Relaxed structures: I41/amd YSi2(001) on I-42d ZnGeP2(110)

8 cells of YSi2(001) on 3 of ZnGeP2(110), with [100] along [1-10]; the film is strained by +1.3% and −2.8% in the plane and +1.3% along its normal. The learned potential PET-MAD placed the film on the substrate, for up to three pairs of terminations. DFT then relaxed up to 6 Å on each side of the interface, with the rest of the substrate held and the rest of the film rigid, and the same atoms of each slab alone.

The interface (36 Ge, 72 P, 64 Si, 32 Y and 36 Zn atoms), relaxed in r2SCAN+rVV10:
240
Lattice="4.4856 6.2368 0 -15.2501 6.2368 0 0 0 50.4" pbc="T T F"
P -3.395 2.4 7.049
P -12.067 8.637 7.049
P -5.488 8.637 7.049
P -7.687 5.587 7.287
P -1.108 5.587 7.287
P -9.78 11.824 7.287
Zn -7.957 3.268 7.753
Zn -1.378 3.268 7.753
Ge -12.23 6.553 7.773
Ge -5.652 6.553 7.773
Ge 0.927 6.553 7.773
Zn -10.05 9.505 7.753
Zn -4.292 3.079 9.185
Zn -12.963 9.316 9.185
Zn -6.385 9.316 9.185
P 0.045 2.339 9.336
P -10.889 5.442 9.278
P -4.31 5.442 9.278
P 2.269 5.442 9.278
Ge -8.703 6.244 9.276
Ge -2.125 6.244 9.276
Ge 4.454 6.244 9.276
P -8.626 8.576 9.336
P -2.048 8.576 9.336
P -3.247 2.358 11.219
Ge -7.623 3.129 11.233
Ge -1.044 3.129 11.233
P -7.618 5.459 11.21
P -1.039 5.459 11.21
Zn -11.976 6.234 11.239
Zn -5.397 6.234 11.239
Zn 1.181 6.234 11.239
P -11.919 8.594 11.219
P -5.34 8.594 11.219
Ge -9.716 9.366 11.233
P -9.71 11.696 11.21
Zn 0 0 13.146
P 0.047 2.352 13.129
Ge -4.336 3.118 13.146
Ge 2.243 3.118 13.146
Zn -8.672 6.237 13.146
Zn -2.093 6.237 13.146
P -8.625 8.589 13.129
P -2.046 8.589 13.129
Ge -6.429 9.355 13.146
P -10.886 5.444 13.162
P -4.308 5.444 13.162
P 2.271 5.444 13.162
P -3.261 2.326 15.05
P -11.933 8.562 15.05
P -5.354 8.562 15.05
Zn -7.625 3.118 15.066
Zn -1.047 3.118 15.066
P -7.578 5.47 15.082
P -1 5.47 15.082
Ge -11.961 6.237 15.066
Ge -5.382 6.237 15.066
Ge 1.196 6.237 15.066
Zn -9.718 9.355 15.066
P -9.671 11.707 15.082
Ge 0 0 16.987
P 0.028 2.326 17.003
Zn -4.336 3.118 16.987
Zn 2.243 3.118 16.987
P -10.867 5.47 16.971
P -4.289 5.47 16.971
P 2.29 5.47 16.971
Ge -8.672 6.237 16.987
Ge -2.093 6.237 16.987
P -8.643 8.562 17.003
P -2.065 8.562 17.003
Zn -6.429 9.355 16.987
P -3.242 2.352 18.923
Ge -7.625 3.118 18.907
Ge -1.047 3.118 18.907
P -7.597 5.444 18.891
P -1.018 5.444 18.891
Zn -11.961 6.237 18.907
Zn -5.382 6.237 18.907
Zn 1.196 6.237 18.907
P -11.914 8.589 18.923
P -5.335 8.589 18.923
Ge -9.718 9.355 18.907
P -9.69 11.681 18.891
Zn 0 0 20.828
P 0.047 2.352 20.812
Ge -4.336 3.118 20.828
Ge 2.243 3.118 20.828
P -10.886 5.444 20.844
P -4.308 5.444 20.844
P 2.271 5.444 20.844
Zn -8.672 6.237 20.828
Zn -2.093 6.237 20.828
P -8.625 8.589 20.812
P -2.046 8.589 20.812
Ge -6.429 9.355 20.828
P -3.261 2.326 22.732
Zn -7.625 3.118 22.748
Zn -1.047 3.118 22.748
Ge -11.961 6.237 22.748
Ge -5.382 6.237 22.748
Ge 1.196 6.237 22.748
P -11.933 8.562 22.732
P -5.354 8.562 22.732
Zn -9.718 9.355 22.748
P -7.578 5.47 22.765
P -1 5.47 22.765
P -9.671 11.707 22.765
P 0.083 2.286 24.606
Zn -4.363 3.116 24.646
P -4.257 5.458 24.582
Ge -2.08 6.294 24.641
P -10.898 5.489 24.713
P 2.306 5.459 24.666
Ge -8.698 6.239 24.691
P -2.088 8.61 24.659
Zn -12.985 9.361 24.669
Zn -6.454 9.376 24.711
Ge -10.747 12.438 24.679
P -8.67 8.574 24.791
Zn -5.447 6.364 26.315
Ge -1.109 3.143 26.364
P -3.258 2.357 26.54
P -0.953 5.444 26.47
P -7.613 5.478 26.613
Zn 1.261 6.269 26.613
P -11.963 8.605 26.64
Ge -3.129 9.341 26.604
P -9.673 11.682 26.62
Zn -11.922 6.246 26.732
P -5.349 8.667 26.726
Ge -9.763 9.326 26.759
P -4.329 5.459 28.147
P -0.09 2.542 28.325
P -1.77 8.402 28.298
Zn 0.02 0.127 28.48
Zn -2.032 5.971 28.484
Ge -4.001 3.157 28.631
Ge -12.978 9.328 28.606
P 2.285 5.509 28.688
Zn -8.209 6.283 28.787
P -8.936 8.701 28.952
Ge -5.922 8.867 29.037
P -11.499 5.858 29.058
Si -5.838 6.445 29.568
Si -1.42 3.753 29.692
Si -13.198 6.939 29.953
Si -9.069 4.394 30.098
Si -2.803 9.091 30.116
Si -10.595 9.854 30.118
Si 0.959 6.255 30.326
Si -4.053 5.337 30.646
Y -7.77 10.299 31.088
Y -10.134 7.09 31.195
Y 1.984 3.296 31.548
Y 4.109 6.296 31.484
Y -3.631 2.601 31.628
Y -1.417 5.688 31.768
Si -0.827 2.892 31.948
Y -6.785 4.996 31.932
Y -4.679 7.943 31.913
Si -1.909 8.444 32.199
Si -12.844 6.753 32.349
Si -9.661 4.519 32.49
Si -10.464 9.816 32.489
Si -7.495 7.703 32.555
Si 1.424 5.997 32.691
Si -4.083 5.268 32.996
Si -1.82 1.479 33.836
Si 0.178 4.256 33.812
Si -11.713 8.299 33.822
Si -8.591 6.094 33.918
Si -6.329 9.248 33.934
Si -9.437 11.464 33.861
Si -5.298 3.526 33.991
Si -2.845 7 34
Y 0.843 1.703 35.118
Y 3.054 4.842 35.116
Y -11.261 5.675 35.089
Y -9.012 8.778 35.129
Y -8.028 3.368 35.156
Y -2.44 4.076 35.172
Y -5.73 6.442 35.204
Y -0.144 7.148 35.184
Si -1.954 1.356 36.319
Si -5.206 3.695 36.319
Si 0.288 4.474 36.319
Si -8.458 6.033 36.319
Si -2.963 6.813 36.319
Si -11.71 8.372 36.319
Si -6.215 9.152 36.319
Si -9.467 11.491 36.319
Si -0.324 0.194 37.545
Si -3.576 2.533 37.545
Si 1.919 3.312 37.545
Si -6.828 4.872 37.545
Si -1.333 5.651 37.545
Si -10.079 7.21 37.545
Si -4.585 7.99 37.545
Si -7.837 10.329 37.545
Y -0.829 2.921 38.692
Y -9.576 4.481 38.692
Y -4.081 5.26 38.692
Y 1.413 6.04 38.692
Y -12.828 6.819 38.692
Y -7.333 7.599 38.692
Y -1.838 8.379 38.692
Y -10.585 9.938 38.692
Si -0.323 0.192 39.866
Si -3.575 2.531 39.866
Si 1.92 3.31 39.866
Si -6.827 4.869 39.866
Si -1.332 5.649 39.866
Si -10.079 7.208 39.866
Si -4.584 7.988 39.866
Si -7.836 10.326 39.866
Si 0.789 1.756 41.171
Si -7.957 3.315 41.171
Si -2.463 4.095 41.171
Si 3.032 4.874 41.171
Si -11.209 5.654 41.171
Si -5.714 6.433 41.171
Si -0.22 7.213 41.171
Si -8.966 8.772 41.171
Y -1.956 1.36 42.336
Y -5.207 3.699 42.336
Y 0.287 4.479 42.336
Y -8.459 6.038 42.336
Y -2.965 6.817 42.336
Y -11.711 8.377 42.336
Y -6.216 9.156 42.336
Y -9.468 11.495 42.336
Si 0.789 1.746 43.464
Si -7.958 3.305 43.464
Si -2.463 4.085 43.464
Si 3.032 4.864 43.464
Si -11.21 5.644 43.464
Si -5.715 6.424 43.464
Si -0.22 7.203 43.464
Si -8.967 8.762 43.464

The strained slab of I41/amd YSi2(001) alone (64 Si and 32 Y atoms), relaxed in r2SCAN+rVV10:
96
Lattice="4.4856 6.2368 0 -15.2501 6.2368 0 0 0 26.88" pbc="T T F"
Si -0.872 2.971 6.92
Si -9.618 4.53 6.921
Si -4.124 5.31 6.92
Si 1.371 6.09 6.92
Si -12.87 6.869 6.92
Si -7.375 7.648 6.92
Si -1.881 8.428 6.92
Si -10.627 9.987 6.92
Y -0.368 0.244 8.034
Y -3.62 2.583 8.034
Y 1.875 3.363 8.034
Y -6.871 4.922 8.034
Y -1.377 5.702 8.034
Y -10.123 7.261 8.034
Y -4.629 8.04 8.034
Y -7.881 10.379 8.034
Si -0.874 2.975 9.189
Si -9.62 4.534 9.189
Si -4.125 5.314 9.189
Si 1.369 6.093 9.189
Si -12.872 6.873 9.189
Si -7.377 7.653 9.189
Si -1.882 8.432 9.189
Si -10.629 9.991 9.189
Si -1.987 1.41 10.507
Si -5.239 3.749 10.507
Si 0.256 4.529 10.507
Si -8.491 6.088 10.507
Si -2.996 6.867 10.507
Si -11.743 8.427 10.507
Si -6.248 9.206 10.507
Si -9.5 11.545 10.507
Y 0.76 1.801 11.696
Y -7.987 3.36 11.696
Y -2.492 4.14 11.696
Y 3.002 4.919 11.696
Y -11.239 5.699 11.696
Y -5.744 6.479 11.696
Y -0.249 7.258 11.696
Y -8.996 8.817 11.696
Si -1.989 1.41 12.822
Si -5.241 3.749 12.822
Si 0.254 4.528 12.822
Si -8.493 6.087 12.822
Si -2.998 6.867 12.822
Si -11.745 8.426 12.822
Si -6.25 9.206 12.822
Si -9.502 11.544 12.822
Si -0.359 0.248 14.047
Si -3.611 2.587 14.047
Si 1.884 3.366 14.047
Si -6.863 4.925 14.047
Si -1.368 5.705 14.047
Si -10.114 7.264 14.047
Si -4.62 8.044 14.047
Si -7.872 10.383 14.047
Y -0.864 2.975 15.194
Y -9.611 4.535 15.194
Y -4.116 5.314 15.194
Y 1.379 6.094 15.194
Y -12.863 6.873 15.194
Y -7.368 7.653 15.194
Y -1.873 8.432 15.194
Y -10.62 9.992 15.194
Si -0.358 0.246 16.369
Si -3.61 2.584 16.369
Si 1.885 3.364 16.369
Si -6.862 4.923 16.369
Si -1.367 5.703 16.369
Si -10.114 7.262 16.369
Si -4.619 8.041 16.369
Si -7.871 10.38 16.369
Si 0.754 1.81 17.674
Si -7.992 3.369 17.674
Si -2.497 4.148 17.674
Si 2.997 4.928 17.674
Si -11.244 5.708 17.674
Si -5.749 6.487 17.674
Si -0.255 7.267 17.674
Si -9.001 8.826 17.674
Y -1.991 1.414 18.838
Y -5.242 3.753 18.838
Y 0.252 4.532 18.838
Y -8.494 6.092 18.838
Y -3 6.871 18.838
Y -11.746 8.43 18.838
Y -6.251 9.21 18.838
Y -9.503 11.549 18.838
Si 0.754 1.8 19.967
Si -7.993 3.359 19.967
Si -2.498 4.139 19.967
Si 2.997 4.918 19.967
Si -11.244 5.698 19.967
Si -5.75 6.477 19.967
Si -0.255 7.257 19.967
Si -9.002 8.816 19.967
